Relaxed structures from a DFT study of an adlayer of CH3C on Si-terminated CoSi2(111)

They can include metastable forms and reference structures, such as a clean host or a free molecule. Learned potentials proposed many of the starting structures, and made any amorphous part.

A slab (C2Co36H3Si72), relaxed in rev-vdW-DF2 with the first 54 atoms held:
113
Lattice="11.3475 0 0 -5.6737 9.8272 0 0 0 27.5" pbc="T T F"
Si 0 2.184 6
Si 3.783 2.184 6
Si 7.565 2.184 6
Si -1.891 5.46 6
Si 1.891 5.46 6
Si 5.674 5.46 6
Si -3.782 8.735 6
Si 0 8.735 6
Si 3.783 8.735 6
Co 1.891 1.092 6.772
Co 5.674 1.092 6.772
Co 9.456 1.092 6.772
Co 0 4.368 6.772
Co 3.783 4.368 6.772
Co 7.565 4.368 6.772
Co -1.891 7.643 6.772
Co 1.891 7.643 6.772
Co 5.674 7.643 6.772
Si 0 0 7.544
Si 3.783 0 7.544
Si 7.565 0 7.544
Si -1.891 3.276 7.544
Si 1.891 3.276 7.544
Si 5.674 3.276 7.544
Si -3.783 6.552 7.544
Si 0 6.552 7.544
Si 3.783 6.552 7.544
Si 1.891 1.092 9.088
Si 5.674 1.092 9.088
Si 9.456 1.092 9.088
Si 0 4.368 9.088
Si 3.783 4.368 9.088
Si 7.565 4.368 9.088
Si -1.891 7.643 9.088
Si 1.891 7.643 9.088
Si 5.674 7.643 9.088
Co 0 0 9.861
Co 3.783 0 9.861
Co 7.565 0 9.861
Co -1.891 3.276 9.861
Co 1.891 3.276 9.861
Co 5.674 3.276 9.861
Co -3.783 6.552 9.861
Co 0 6.552 9.861
Co 3.783 6.552 9.861
Si 0 2.184 10.633
Si 3.783 2.184 10.633
Si 7.565 2.184 10.633
Si -1.891 5.46 10.633
Si 1.891 5.46 10.633
Si 5.674 5.46 10.633
Si -3.782 8.735 10.633
Si 0 8.735 10.633
Si 3.783 8.735 10.633
Si -1.866 3.257 12.191
Si 1.911 3.257 12.194
Si 5.711 3.257 12.196
Si -3.754 6.537 12.189
Si 0.031 6.535 12.188
Si 3.811 6.552 12.196
Si -5.65 9.815 12.191
Si -1.861 9.816 12.188
Si 1.92 9.817 12.176
Co 0.016 2.166 12.948
Co 3.807 2.172 12.937
Co -1.865 5.445 12.932
Co 1.92 5.444 12.934
Co 5.701 5.449 12.932
Co -3.757 8.724 12.93
Co 0.03 8.723 12.934
Co 7.598 2.161 12.96
Co 3.802 8.741 12.958
Si 1.909 1.081 13.714
Si 5.693 1.075 13.707
Si 0.02 4.356 13.713
Si 3.807 4.359 13.709
Si 7.584 4.355 13.71
Si -1.876 7.631 13.699
Si 1.909 7.633 13.706
Si 5.69 7.634 13.707
Si 9.479 1.086 13.768
Si 3.806 2.174 15.249
Si -1.869 5.462 15.237
Si 1.913 5.457 15.246
Si -3.755 8.726 15.234
Si -0.018 8.709 15.228
Si 0.007 2.171 15.269
Si 7.594 2.155 15.267
Si 5.701 5.457 15.251
Si 3.785 8.752 15.264
Co 1.907 1.097 16.019
Co 5.699 1.069 16.009
Co 0.028 4.357 16.019
Co 3.803 4.362 16.016
Co 7.588 4.35 16.011
Co -1.885 7.632 16.01
Co 1.898 7.652 16.009
Co 5.68 7.65 16.007
Co 9.497 1.105 16.241
Si 1.92 3.282 16.694
Si 5.687 3.271 16.679
Si -1.868 3.359 16.709
Si 0.009 6.542 16.674
Si 3.793 6.548 16.67
Si 7.565 6.543 16.692
Si -5.584 9.789 16.707
Si -1.887 9.824 16.677
Si 1.794 9.756 16.837
C 8.804 0.715 17.847
C 9.068 0.882 19.283
H 10.005 1.423 19.491
H 8.229 1.425 19.758
H 3.432 9.721 19.777

A slab (C2Co36H3Si72), relaxed in rev-vdW-DF2 with the first 54 atoms held:
113
Lattice="11.3475 0 0 -5.6737 9.8272 0 0 0 27.5" pbc="T T F"
Si 0 2.184 6
Si 3.783 2.184 6
Si 7.565 2.184 6
Si -1.891 5.46 6
Si 1.891 5.46 6
Si 5.674 5.46 6
Si -3.782 8.735 6
Si 0 8.735 6
Si 3.783 8.735 6
Co 1.891 1.092 6.772
Co 5.674 1.092 6.772
Co 9.456 1.092 6.772
Co 0 4.368 6.772
Co 3.783 4.368 6.772
Co 7.565 4.368 6.772
Co -1.891 7.643 6.772
Co 1.891 7.643 6.772
Co 5.674 7.643 6.772
Si 0 0 7.544
Si 3.783 0 7.544
Si 7.565 0 7.544
Si -1.891 3.276 7.544
Si 1.891 3.276 7.544
Si 5.674 3.276 7.544
Si -3.783 6.552 7.544
Si 0 6.552 7.544
Si 3.783 6.552 7.544
Si 1.891 1.092 9.088
Si 5.674 1.092 9.088
Si 9.456 1.092 9.088
Si 0 4.368 9.088
Si 3.783 4.368 9.088
Si 7.565 4.368 9.088
Si -1.891 7.643 9.088
Si 1.891 7.643 9.088
Si 5.674 7.643 9.088
Co 0 0 9.861
Co 3.783 0 9.861
Co 7.565 0 9.861
Co -1.891 3.276 9.861
Co 1.891 3.276 9.861
Co 5.674 3.276 9.861
Co -3.783 6.552 9.861
Co 0 6.552 9.861
Co 3.783 6.552 9.861
Si 0 2.184 10.633
Si 3.783 2.184 10.633
Si 7.565 2.184 10.633
Si -1.891 5.46 10.633
Si 1.891 5.46 10.633
Si 5.674 5.46 10.633
Si -3.782 8.735 10.633
Si 0 8.735 10.633
Si 3.783 8.735 10.633
Si -1.857 3.264 12.178
Si 1.922 3.258 12.194
Si 5.697 3.26 12.177
Si -3.754 6.531 12.192
Si 0.055 6.53 12.199
Si 3.787 6.53 12.197
Si -5.649 9.817 12.193
Si -1.855 9.812 12.191
Si 1.922 9.816 12.189
Co 0.024 2.178 12.945
Co 3.811 2.172 12.945
Co 7.59 2.171 12.927
Co -1.837 5.449 12.927
Co 5.669 5.444 12.928
Co -3.758 8.724 12.937
Co 0.035 8.72 12.939
Co 3.803 8.722 12.936
Co 1.918 5.418 12.994
Si 1.911 1.086 13.709
Si 5.703 1.083 13.709
Si 9.471 1.083 13.703
Si 7.587 4.37 13.653
Si -1.861 7.633 13.703
Si 1.914 7.624 13.723
Si 5.685 7.629 13.702
Si 0.009 4.343 13.772
Si 3.815 4.338 13.773
Si 3.787 2.148 15.247
Si 7.588 2.229 15.212
Si -1.843 5.456 15.242
Si 5.678 5.455 15.242
Si -3.756 8.754 15.243
Si 0.041 2.152 15.254
Si 1.92 5.374 15.324
Si 0.045 8.742 15.258
Si 3.793 8.739 15.253
Co 7.59 4.533 15.94
Co 1.916 1.083 16.023
Co 5.71 1.12 16.011
Co 9.462 1.114 16.002
Co -1.838 7.647 16.006
Co 1.919 7.59 16.024
Co 5.67 7.643 16.004
Co -0.07 4.288 16.125
Co 3.912 4.277 16.13
Si -3.759 6.669 16.617
Si 1.908 3.269 16.749
Si 0.013 6.526 16.701
Si 3.808 6.521 16.708
Si -1.849 9.817 16.687
Si 1.91 9.801 16.671
Si 5.666 9.818 16.687
Si 5.935 3.196 16.978
Si 9.251 3.195 16.96
C 7.595 3.8 17.779
C 7.604 4.557 19.086
H -2.846 5.194 19.186
H 6.715 5.207 19.193
H 7.603 3.862 19.943

A slab (C2Co36H3Si72), relaxed in rev-vdW-DF2 with the first 54 atoms held:
113
Lattice="11.3475 0 0 -5.6737 9.8272 0 0 0 27.5" pbc="T T F"
Si 0 2.184 6
Si 3.783 2.184 6
Si 7.565 2.184 6
Si -1.891 5.46 6
Si 1.891 5.46 6
Si 5.674 5.46 6
Si -3.782 8.735 6
Si 0 8.735 6
Si 3.783 8.735 6
Co 1.891 1.092 6.772
Co 5.674 1.092 6.772
Co 9.456 1.092 6.772
Co 0 4.368 6.772
Co 3.783 4.368 6.772
Co 7.565 4.368 6.772
Co -1.891 7.643 6.772
Co 1.891 7.643 6.772
Co 5.674 7.643 6.772
Si 0 0 7.544
Si 3.783 0 7.544
Si 7.565 0 7.544
Si -1.891 3.276 7.544
Si 1.891 3.276 7.544
Si 5.674 3.276 7.544
Si -3.783 6.552 7.544
Si 0 6.552 7.544
Si 3.783 6.552 7.544
Si 1.891 1.092 9.088
Si 5.674 1.092 9.088
Si 9.456 1.092 9.088
Si 0 4.368 9.088
Si 3.783 4.368 9.088
Si 7.565 4.368 9.088
Si -1.891 7.643 9.088
Si 1.891 7.643 9.088
Si 5.674 7.643 9.088
Co 0 0 9.861
Co 3.783 0 9.861
Co 7.565 0 9.861
Co -1.891 3.276 9.861
Co 1.891 3.276 9.861
Co 5.674 3.276 9.861
Co -3.783 6.552 9.861
Co 0 6.552 9.861
Co 3.783 6.552 9.861
Si 0 2.184 10.633
Si 3.783 2.184 10.633
Si 7.565 2.184 10.633
Si -1.891 5.46 10.633
Si 1.891 5.46 10.633
Si 5.674 5.46 10.633
Si -3.782 8.735 10.633
Si 0 8.735 10.633
Si 3.783 8.735 10.633
Si -1.861 3.257 12.188
Si 1.917 3.268 12.194
Si 5.698 3.255 12.188
Si -3.756 6.534 12.189
Si 0.029 6.54 12.191
Si 3.805 6.537 12.191
Si -5.66 9.803 12.196
Si -1.857 9.804 12.196
Si 1.914 9.808 12.176
Co 0.028 2.167 12.934
Co 3.805 2.169 12.937
Co 7.591 2.165 12.934
Co -1.866 5.444 12.932
Co 5.696 5.443 12.929
Co 1.915 5.455 12.948
Co -3.76 8.717 12.932
Co 0.036 8.718 12.96
Co 3.787 8.715 12.958
Si 1.911 1.076 13.709
Si 5.697 1.084 13.707
Si 9.474 1.082 13.706
Si 0.02 4.356 13.713
Si 3.801 4.358 13.714
Si 7.583 4.361 13.699
Si -1.871 7.634 13.71
Si 5.69 7.634 13.707
Si 1.908 7.627 13.768
Si 0.013 2.167 15.246
Si 3.803 2.168 15.249
Si 7.579 2.212 15.228
Si -1.882 5.44 15.237
Si 5.695 5.441 15.234
Si 1.905 5.46 15.269
Si -3.766 8.713 15.251
Si 0.04 8.724 15.267
Si 3.77 8.725 15.264
Co 1.906 1.077 16.016
Co 5.706 1.082 16.009
Co 9.452 1.082 16.009
Co 0.023 4.349 16.019
Co 3.786 4.352 16.019
Co 7.577 4.368 16.009
Co -1.865 7.632 16.011
Co 5.671 7.634 16.007
Co 1.901 7.602 16.241
Si 1.901 3.248 16.694
Si -1.879 3.273 16.674
Si 5.679 3.274 16.677
Si -0.059 6.49 16.709
Si 3.861 6.493 16.707
Si -3.775 6.556 16.692
Si -5.665 9.82 16.67
Si -1.881 9.818 16.679
Si 7.578 0.12 16.837
C 1.897 8.396 17.846
C 1.896 8.084 19.283
H 1.893 7.002 19.491
H 1.017 8.546 19.769
H 2.781 8.539 19.767

A slab (C2Co36H3Si72), relaxed in rev-vdW-DF2 with the first 54 atoms held:
113
Lattice="11.3475 0 0 -5.6737 9.8272 0 0 0 27.5" pbc="T T F"
Si 0 2.184 6
Si 3.783 2.184 6
Si 7.565 2.184 6
Si -1.891 5.46 6
Si 1.891 5.46 6
Si 5.674 5.46 6
Si -3.782 8.735 6
Si 0 8.735 6
Si 3.783 8.735 6
Co 1.891 1.092 6.772
Co 5.674 1.092 6.772
Co 9.456 1.092 6.772
Co 0 4.368 6.772
Co 3.783 4.368 6.772
Co 7.565 4.368 6.772
Co -1.891 7.643 6.772
Co 1.891 7.643 6.772
Co 5.674 7.643 6.772
Si 0 0 7.544
Si 3.783 0 7.544
Si 7.565 0 7.544
Si -1.891 3.276 7.544
Si 1.891 3.276 7.544
Si 5.674 3.276 7.544
Si -3.783 6.552 7.544
Si 0 6.552 7.544
Si 3.783 6.552 7.544
Si 1.891 1.092 9.088
Si 5.674 1.092 9.088
Si 9.456 1.092 9.088
Si 0 4.368 9.088
Si 3.783 4.368 9.088
Si 7.565 4.368 9.088
Si -1.891 7.643 9.088
Si 1.891 7.643 9.088
Si 5.674 7.643 9.088
Co 0 0 9.861
Co 3.783 0 9.861
Co 7.565 0 9.861
Co -1.891 3.276 9.861
Co 1.891 3.276 9.861
Co 5.674 3.276 9.861
Co -3.783 6.552 9.861
Co 0 6.552 9.861
Co 3.783 6.552 9.861
Si 0 2.184 10.633
Si 3.783 2.184 10.633
Si 7.565 2.184 10.633
Si -1.891 5.46 10.633
Si 1.891 5.46 10.633
Si 5.674 5.46 10.633
Si -3.782 8.735 10.633
Si 0 8.735 10.633
Si 3.783 8.735 10.633
Si 0.025 0 12.182
Si 3.82 0.002 12.187
Si 7.575 0.002 12.187
Si -1.877 3.258 12.191
Si 1.926 3.257 12.191
Si 5.696 3.282 12.177
Si -3.766 6.539 12.191
Si 0.021 6.494 12.197
Si 3.81 6.54 12.191
Co 0.023 2.178 12.937
Co -3.748 8.744 12.922
Co 0.023 8.688 12.906
Co 3.794 8.743 12.92
Co 3.821 2.189 12.955
Co 7.57 2.189 12.953
Co -1.897 5.425 12.96
Co 1.937 5.425 12.959
Co 5.692 5.458 12.972
Si 5.691 1.048 13.687
Si 1.913 1.101 13.707
Si 9.469 1.099 13.704
Si 0.016 4.358 13.716
Si -1.882 7.622 13.696
Si 1.918 7.622 13.693
Si 5.692 7.677 13.665
Si 3.826 4.354 13.783
Si 7.553 4.354 13.781
Si 0.014 8.639 15.197
Si -3.758 8.772 15.222
Si 3.786 8.771 15.22
Si 0.014 2.185 15.257
Si 3.815 2.183 15.253
Si 7.555 2.182 15.252
Si -1.943 5.406 15.279
Si 1.971 5.404 15.28
Si 5.685 5.566 15.266
Co 5.683 0.923 15.978
Co 1.928 1.122 16.017
Co 9.442 1.121 16.013
Co 0.012 4.373 16.011
Co -1.879 7.601 16.001
Co 1.903 7.6 15.996
Co 5.686 7.726 15.955
Co 3.952 4.381 16.172
Co 7.421 4.381 16.169
Si 0.008 0.048 16.695
Si -1.9 3.301 16.691
Si 1.915 3.302 16.695
Si 0.008 6.542 16.696
Si -3.779 6.646 16.653
Si 3.799 6.647 16.655
Si -1.915 9.763 16.659
Si 1.93 9.763 16.652
Si 5.682 2.814 16.878
C 5.689 4.533 17.329
C 5.685 5.115 18.73
H 5.684 6.217 18.723
H 4.789 4.79 19.281
H 6.579 4.79 19.286

A slab (C4Co36H6Si72), relaxed in rev-vdW-DF2 with the first 54 atoms held:
118
Lattice="11.3475 0 0 -5.6737 9.8272 0 0 0 27.5" pbc="T T F"
Si 0 2.184 6
Si 3.783 2.184 6
Si 7.565 2.184 6
Si -1.891 5.46 6
Si 1.891 5.46 6
Si 5.674 5.46 6
Si -3.782 8.735 6
Si 0 8.735 6
Si 3.783 8.735 6
Co 1.891 1.092 6.772
Co 5.674 1.092 6.772
Co 9.456 1.092 6.772
Co 0 4.368 6.772
Co 3.783 4.368 6.772
Co 7.565 4.368 6.772
Co -1.891 7.643 6.772
Co 1.891 7.643 6.772
Co 5.674 7.643 6.772
Si 0 0 7.544
Si 3.783 0 7.544
Si 7.565 0 7.544
Si -1.891 3.276 7.544
Si 1.891 3.276 7.544
Si 5.674 3.276 7.544
Si -3.783 6.552 7.544
Si 0 6.552 7.544
Si 3.783 6.552 7.544
Si 1.891 1.092 9.088
Si 5.674 1.092 9.088
Si 9.456 1.092 9.088
Si 0 4.368 9.088
Si 3.783 4.368 9.088
Si 7.565 4.368 9.088
Si -1.891 7.643 9.088
Si 1.891 7.643 9.088
Si 5.674 7.643 9.088
Co 0 0 9.861
Co 3.783 0 9.861
Co 7.565 0 9.861
Co -1.891 3.276 9.861
Co 1.891 3.276 9.861
Co 5.674 3.276 9.861
Co -3.783 6.552 9.861
Co 0 6.552 9.861
Co 3.783 6.552 9.861
Si 0 2.184 10.633
Si 3.783 2.184 10.633
Si 7.565 2.184 10.633
Si -1.891 5.46 10.633
Si 1.891 5.46 10.633
Si 5.674 5.46 10.633
Si -3.782 8.735 10.633
Si 0 8.735 10.633
Si 3.783 8.735 10.633
Si 0.021 0.003 12.196
Si -1.857 3.271 12.178
Si 1.915 3.262 12.177
Si 5.691 3.271 12.174
Si -3.755 6.538 12.191
Si 0.052 6.531 12.192
Si 3.772 6.524 12.199
Si -1.864 9.817 12.187
Si 1.92 9.819 12.183
Co 3.806 2.179 12.941
Co 7.588 2.177 12.922
Co -1.839 5.455 12.931
Co 5.669 5.453 12.927
Co -3.761 8.729 12.936
Co 0.032 8.724 12.933
Co 3.798 8.721 12.934
Co 0.021 2.192 12.968
Co 1.903 5.409 13.014
Si 1.911 1.096 13.704
Si 5.702 1.083 13.698
Si 9.467 1.082 13.699
Si 7.585 4.373 13.656
Si -1.863 7.635 13.703
Si 1.91 7.621 13.717
Si 5.681 7.635 13.703
Si -0.001 4.347 13.804
Si 3.814 4.34 13.768
Si 3.827 2.141 15.227
Si 7.574 2.229 15.197
Si -1.842 5.453 15.245
Si 5.668 5.463 15.237
Si 0.036 8.744 15.242
Si -3.761 8.762 15.233
Si 0.031 2.188 15.277
Si 1.92 5.351 15.333
Si 3.78 8.739 15.251
Co 7.582 4.543 15.942
Co 1.921 1.106 16.01
Co 5.715 1.105 16.007
Co 9.453 1.111 15.997
Co -1.854 7.643 16.008
Co 1.907 7.574 16.018
Co 5.668 7.659 16.009
Co 3.902 4.279 16.125
Co -0.115 4.307 16.327
Si -3.779 6.676 16.624
Si 11.338 0.009 16.665
Si 3.809 6.531 16.693
Si 0.005 6.593 16.707
Si -1.855 9.818 16.672
Si 1.909 9.785 16.666
Si 1.998 3.217 16.865
Si 9.18 3.163 16.94
Si 5.924 3.194 16.951
C 7.568 3.782 17.788
C 0.631 3.911 17.908
C 7.564 4.55 19.09
H -2.905 5.216 19.179
H 6.663 5.18 19.194
C 0.408 4.035 19.358
H -0.497 4.609 19.613
H 0.318 3.024 19.801
H 1.283 4.502 19.847
H 7.584 3.862 19.953

A slab (C4Co36H6Si72), relaxed in rev-vdW-DF2 with the first 54 atoms held:
118
Lattice="11.3475 0 0 -5.6737 9.8272 0 0 0 27.5" pbc="T T F"
Si 0 2.184 6
Si 3.783 2.184 6
Si 7.565 2.184 6
Si -1.891 5.46 6
Si 1.891 5.46 6
Si 5.674 5.46 6
Si -3.782 8.735 6
Si 0 8.735 6
Si 3.783 8.735 6
Co 1.891 1.092 6.772
Co 5.674 1.092 6.772
Co 9.456 1.092 6.772
Co 0 4.368 6.772
Co 3.783 4.368 6.772
Co 7.565 4.368 6.772
Co -1.891 7.643 6.772
Co 1.891 7.643 6.772
Co 5.674 7.643 6.772
Si 0 0 7.544
Si 3.783 0 7.544
Si 7.565 0 7.544
Si -1.891 3.276 7.544
Si 1.891 3.276 7.544
Si 5.674 3.276 7.544
Si -3.783 6.552 7.544
Si 0 6.552 7.544
Si 3.783 6.552 7.544
Si 1.891 1.092 9.088
Si 5.674 1.092 9.088
Si 9.456 1.092 9.088
Si 0 4.368 9.088
Si 3.783 4.368 9.088
Si 7.565 4.368 9.088
Si -1.891 7.643 9.088
Si 1.891 7.643 9.088
Si 5.674 7.643 9.088
Co 0 0 9.861
Co 3.783 0 9.861
Co 7.565 0 9.861
Co -1.891 3.276 9.861
Co 1.891 3.276 9.861
Co 5.674 3.276 9.861
Co -3.783 6.552 9.861
Co 0 6.552 9.861
Co 3.783 6.552 9.861
Si 0 2.184 10.633
Si 3.783 2.184 10.633
Si 7.565 2.184 10.633
Si -1.891 5.46 10.633
Si 1.891 5.46 10.633
Si 5.674 5.46 10.633
Si -3.782 8.735 10.633
Si 0 8.735 10.633
Si 3.783 8.735 10.633
Si -1.86 3.271 12.178
Si 1.912 3.261 12.19
Si 5.693 3.263 12.175
Si -3.752 6.53 12.193
Si 0.044 6.533 12.181
Si 3.769 6.522 12.202
Si -5.654 9.819 12.193
Si -1.86 9.813 12.188
Si 1.922 9.812 12.184
Co 0.017 2.179 12.946
Co 3.805 2.176 12.94
Co 7.589 2.17 12.923
Co 5.667 5.447 12.926
Co -1.831 5.452 12.946
Co -3.76 8.728 12.933
Co 0.035 8.719 12.935
Co 3.801 8.718 12.938
Co 1.89 5.414 13.019
Si 7.585 4.372 13.65
Si 1.904 1.09 13.709
Si 5.696 1.09 13.693
Si 9.466 1.082 13.708
Si -1.86 7.639 13.698
Si 1.91 7.627 13.722
Si 5.685 7.629 13.704
Si -0.003 4.33 13.808
Si 3.808 4.346 13.765
Si 3.783 2.154 15.235
Si 7.577 2.223 15.199
Si 5.672 5.445 15.246
Si -3.753 8.751 15.235
Si 0.034 8.783 15.232
Si 0.014 2.159 15.256
Si 1.892 5.392 15.331
Si -1.826 5.46 15.252
Si 3.785 8.728 15.252
Co 7.599 4.519 15.93
Co 1.889 1.085 16.021
Co 5.696 1.132 15.999
Co 9.456 1.098 16.016
Co -1.824 7.647 16.003
Co 1.889 7.595 16.028
Co 5.678 7.644 16.01
Co 3.866 4.303 16.117
Co -0.111 4.24 16.338
Si -3.754 6.654 16.604
Si 3.806 0.001 16.663
Si 3.809 6.54 16.691
Si 1.899 9.809 16.657
Si 5.655 9.803 16.689
Si 1.96 3.222 16.75
Si 0.005 6.632 16.848
Si 9.164 3.138 16.971
Si 5.902 3.216 16.953
C 7.556 3.802 17.788
C -0.055 5.097 17.904
C 7.534 4.583 19.083
H 6.628 5.21 19.167
H -2.941 5.255 19.174
C 0.071 4.846 19.35
H -0.109 3.796 19.628
H 1.104 5.109 19.655
H -0.592 5.504 19.939
H 7.547 3.905 19.954

A slab (C4Co36H6Si72), relaxed in rev-vdW-DF2 with the first 54 atoms held:
118
Lattice="11.3475 0 0 -5.6737 9.8272 0 0 0 27.5" pbc="T T F"
Si 0 2.184 6
Si 3.783 2.184 6
Si 7.565 2.184 6
Si -1.891 5.46 6
Si 1.891 5.46 6
Si 5.674 5.46 6
Si -3.782 8.735 6
Si 0 8.735 6
Si 3.783 8.735 6
Co 1.891 1.092 6.772
Co 5.674 1.092 6.772
Co 9.456 1.092 6.772
Co 0 4.368 6.772
Co 3.783 4.368 6.772
Co 7.565 4.368 6.772
Co -1.891 7.643 6.772
Co 1.891 7.643 6.772
Co 5.674 7.643 6.772
Si 0 0 7.544
Si 3.783 0 7.544
Si 7.565 0 7.544
Si -1.891 3.276 7.544
Si 1.891 3.276 7.544
Si 5.674 3.276 7.544
Si -3.783 6.552 7.544
Si 0 6.552 7.544
Si 3.783 6.552 7.544
Si 1.891 1.092 9.088
Si 5.674 1.092 9.088
Si 9.456 1.092 9.088
Si 0 4.368 9.088
Si 3.783 4.368 9.088
Si 7.565 4.368 9.088
Si -1.891 7.643 9.088
Si 1.891 7.643 9.088
Si 5.674 7.643 9.088
Co 0 0 9.861
Co 3.783 0 9.861
Co 7.565 0 9.861
Co -1.891 3.276 9.861
Co 1.891 3.276 9.861
Co 5.674 3.276 9.861
Co -3.783 6.552 9.861
Co 0 6.552 9.861
Co 3.783 6.552 9.861
Si 0 2.184 10.633
Si 3.783 2.184 10.633
Si 7.565 2.184 10.633
Si -1.891 5.46 10.633
Si 1.891 5.46 10.633
Si 5.674 5.46 10.633
Si -3.782 8.735 10.633
Si 0 8.735 10.633
Si 3.783 8.735 10.633
Si 7.587 0.001 12.19
Si -1.867 3.264 12.192
Si 1.911 3.261 12.188
Si 5.692 3.266 12.191
Si 0.008 6.533 12.191
Si 3.818 6.532 12.191
Si -3.763 6.556 12.18
Si -5.656 9.819 12.172
Si -1.872 9.82 12.185
Co 0.025 2.167 12.949
Co 3.798 2.174 12.943
Co 1.909 5.446 12.925
Co 0.019 8.725 12.926
Co 3.804 8.727 12.932
Co 7.584 2.184 12.95
Co -1.89 5.446 12.953
Co 5.713 5.444 12.958
Co -3.769 8.745 12.951
Si 1.908 1.097 13.746
Si 5.686 1.084 13.712
Si 9.471 1.081 13.708
Si 0.01 4.361 13.707
Si 3.798 4.365 13.711
Si -1.885 7.64 13.699
Si 1.901 7.63 13.693
Si 5.689 7.639 13.7
Si 7.583 4.355 13.766
Si 0.025 2.148 15.244
Si 1.902 5.457 15.229
Si 0.012 8.721 15.224
Si 3.761 8.707 15.221
Si -3.794 8.797 15.239
Si 3.772 2.168 15.251
Si 7.577 2.178 15.266
Si -1.904 5.463 15.261
Si 5.717 5.464 15.262
Co 5.681 1.084 16.022
Co 9.467 1.062 16.015
Co -0.004 4.354 16.006
Co 3.814 4.365 16.015
Co 1.887 7.63 16.009
Co -1.91 7.656 15.996
Co 5.685 7.655 16
Co 1.917 1.121 16.224
Co 7.579 4.325 16.238
Si -1.816 3.216 16.681
Si 5.624 3.228 16.698
Si 1.906 3.371 16.7
Si -0.014 6.545 16.669
Si 3.785 6.547 16.657
Si -1.82 9.792 16.692
Si 1.888 9.808 16.674
Si -3.782 6.684 16.816
Si 5.571 9.757 16.832
C 1.249 0.705 17.833
C 7.561 5.157 17.836
C 1.533 0.852 19.27
C 7.545 4.83 19.271
H 2.464 1.405 19.474
H 7.575 3.747 19.471
H 6.636 5.252 19.74
H 0.692 1.373 19.765
H -2.947 5.313 19.78
H -4.078 9.684 19.75

A slab (C6Co36H9Si72), relaxed in rev-vdW-DF2 with the first 54 atoms held:
123
Lattice="11.3475 0 0 -5.6737 9.8272 0 0 0 27.5" pbc="T T F"
Si 0 2.184 6
Si 3.783 2.184 6
Si 7.565 2.184 6
Si -1.891 5.46 6
Si 1.891 5.46 6
Si 5.674 5.46 6
Si -3.782 8.735 6
Si 0 8.735 6
Si 3.783 8.735 6
Co 1.891 1.092 6.772
Co 5.674 1.092 6.772
Co 9.456 1.092 6.772
Co 0 4.368 6.772
Co 3.783 4.368 6.772
Co 7.565 4.368 6.772
Co -1.891 7.643 6.772
Co 1.891 7.643 6.772
Co 5.674 7.643 6.772
Si 0 0 7.544
Si 3.783 0 7.544
Si 7.565 0 7.544
Si -1.891 3.276 7.544
Si 1.891 3.276 7.544
Si 5.674 3.276 7.544
Si -3.783 6.552 7.544
Si 0 6.552 7.544
Si 3.783 6.552 7.544
Si 1.891 1.092 9.088
Si 5.674 1.092 9.088
Si 9.456 1.092 9.088
Si 0 4.368 9.088
Si 3.783 4.368 9.088
Si 7.565 4.368 9.088
Si -1.891 7.643 9.088
Si 1.891 7.643 9.088
Si 5.674 7.643 9.088
Co 0 0 9.861
Co 3.783 0 9.861
Co 7.565 0 9.861
Co -1.891 3.276 9.861
Co 1.891 3.276 9.861
Co 5.674 3.276 9.861
Co -3.783 6.552 9.861
Co 0 6.552 9.861
Co 3.783 6.552 9.861
Si 0 2.184 10.633
Si 3.783 2.184 10.633
Si 7.565 2.184 10.633
Si -1.891 5.46 10.633
Si 1.891 5.46 10.633
Si 5.674 5.46 10.633
Si -3.782 8.735 10.633
Si 0 8.735 10.633
Si 3.783 8.735 10.633
Si 3.804 0.019 12.194
Si 7.578 0 12.178
Si 1.907 3.231 12.191
Si 5.699 3.255 12.182
Si 9.46 3.259 12.192
Si -3.774 6.541 12.188
Si 0.03 6.548 12.186
Si 3.791 6.536 12.174
Si -5.658 9.81 12.182
Co 1.914 5.412 12.917
Co 5.669 5.441 12.947
Co -1.868 5.465 12.923
Co -3.758 8.737 12.932
Co 0.01 8.747 12.925
Co 3.794 8.73 12.934
Co -0.007 2.152 12.951
Co 3.819 2.191 12.987
Co 7.575 2.163 13.002
Si 1.904 1.09 13.713
Si 0.013 4.349 13.692
Si 7.579 4.375 13.669
Si 1.894 7.617 13.66
Si 5.696 7.638 13.667
Si -1.869 7.659 13.71
Si 5.703 1.082 13.787
Si 9.456 1.069 13.767
Si 3.795 4.366 13.77
Si 1.916 5.414 15.22
Si -1.893 5.488 15.21
Si 5.681 5.453 15.233
Si -3.777 8.748 15.247
Si 3.785 8.695 15.186
Si 0.026 8.759 15.235
Si -0.041 2.133 15.261
Si 3.846 2.196 15.292
Si 7.618 2.182 15.339
Co 1.792 7.548 15.935
Co 1.916 1.118 16.01
Co 0.008 4.35 15.992
Co 7.582 4.393 15.956
Co 5.675 7.63 15.958
Co -1.876 7.686 16.026
Co 5.761 1.122 16.144
Co 9.423 1.067 16.148
Co 3.739 4.427 16.247
Si -1.861 3.34 16.646
Si -0.072 6.5 16.609
Si 3.796 0.043 16.68
Si 1.824 3.247 16.688
Si 5.742 3.345 16.735
Si -3.769 6.579 16.655
Si -5.639 9.82 16.688
Si 3.807 6.662 16.818
Si 2.44 9.251 17.137
C 7.478 1.105 17.249
C 4.453 4.009 17.853
C 2.639 7.61 17.922
C 7.501 1.749 18.638
H 7.478 2.852 18.607
H 1.698 6.045 19.109
H 6.618 1.419 19.211
H 8.406 1.468 19.204
C 1.972 7.111 19.182
C 4.171 3.976 19.296
H 1.049 7.668 19.415
H 3.186 4.387 19.565
H 4.229 2.932 19.659
H 4.951 4.532 19.85
H 2.652 7.221 20.045
